Relaxed crystal structures

HgIn2SiAs4 (I-42m), relaxed in HSE06+D3:
{"group": "I-42m", "cell": {"a": 5.919, "c": 11.462}, "sites": [["Hg", "2a", 0, 0, 0], ["In", "4d", 0, 0.5, 0.25], ["Si", "2b", 0, 0, 0.5], ["As", "8i", 0.2295, 0.2295, 0.3833]]}

CdGa2SiAs4 (I-42m), relaxed in HSE06+D3:
{"group": "I-42m", "cell": {"a": 5.714, "c": 11.048}, "sites": [["Cd", "2a", 0, 0, 0], ["Ga", "4d", 0, 0.5, 0.25], ["Si", "2b", 0, 0, 0.5], ["As", "8i", 0.2313, 0.2313, 0.3734]]}

CdIn2SiSb4 (I-42m), relaxed in HSE06+D3:
{"group": "I-42m", "cell": {"a": 6.343, "c": 12.346}, "sites": [["Cd", "2a", 0, 0, 0], ["In", "4d", 0, 0.5, 0.25], ["Si", "2b", 0, 0, 0.5], ["Sb", "8i", 0.2345, 0.2345, 0.3823]]}

CdIn2GeAs4 (I-42m), relaxed in HSE06+D3:
{"group": "I-42m", "cell": {"a": 5.964, "c": 11.588}, "sites": [["Cd", "2a", 0, 0, 0], ["In", "4d", 0, 0.5, 0.25], ["Ge", "2b", 0, 0, 0.5], ["As", "8i", 0.235, 0.235, 0.381]]}

CdIn2GeSb4 (I-42m), relaxed in HSE06+D3:
{"group": "I-42m", "cell": {"a": 6.369, "c": 12.495}, "sites": [["Cd", "2a", 0, 0, 0], ["In", "4d", 0, 0.5, 0.25], ["Ge", "2b", 0, 0, 0.5], ["Sb", "8i", 0.239, 0.239, 0.3803]]}

CdIn2GeP4 (I-42m), relaxed in HSE06+D3:
{"group": "I-42m", "cell": {"a": 5.761, "c": 11.17}, "sites": [["Cd", "2a", 0, 0, 0], ["In", "4d", 0, 0.5, 0.25], ["Ge", "2b", 0, 0, 0.5], ["P", "8i", 0.2326, 0.2326, 0.3814]]}
